Relaxed structures from a DFT study of the 180° domain wall on (11-20) in wurtzite SiC

They can include metastable forms and reference structures, such as a clean host or a free molecule. Learned potentials proposed many of the starting structures, and made any amorphous part.

The unit cell (SiC), relaxed in r2SCAN+rVV10:
{"group": "P6_3mc", "cell": {"a": 3.073, "c": 5.044}, "sites": [["C", "2b", "1/3", "2/3", 0.4379], ["Si", "2b", "1/3", "2/3", 0.0621]]}

The unit cell (SiC), relaxed in LDA:
{"group": "P6_3mc", "cell": {"a": 3.056, "c": 5.016}, "sites": [["C", "2b", "1/3", "2/3", 0.4379], ["Si", "2b", "1/3", "2/3", 0.0621]]}

The unit cell (SiC), relaxed in HSE06:
{"group": "P6_3mc", "cell": {"a": 3.071, "c": 5.037}, "sites": [["C", "2b", "1/3", "2/3", 0.438], ["Si", "2b", "1/3", "2/3", 0.062]]}

The unit cell (SiC), relaxed in r2SCAN:
{"group": "P6_3mc", "cell": {"a": 3.075, "c": 5.048}, "sites": [["C", "2b", "1/3", "2/3", 0.4379], ["Si", "2b", "1/3", "2/3", 0.0621]]}

The unit cell (SiC), relaxed in PBEsol:
{"group": "P6_3mc", "cell": {"a": 3.076, "c": 5.048}, "sites": [["C", "2b", "1/3", "2/3", 0.4379], ["Si", "2b", "1/3", "2/3", 0.0621]]}
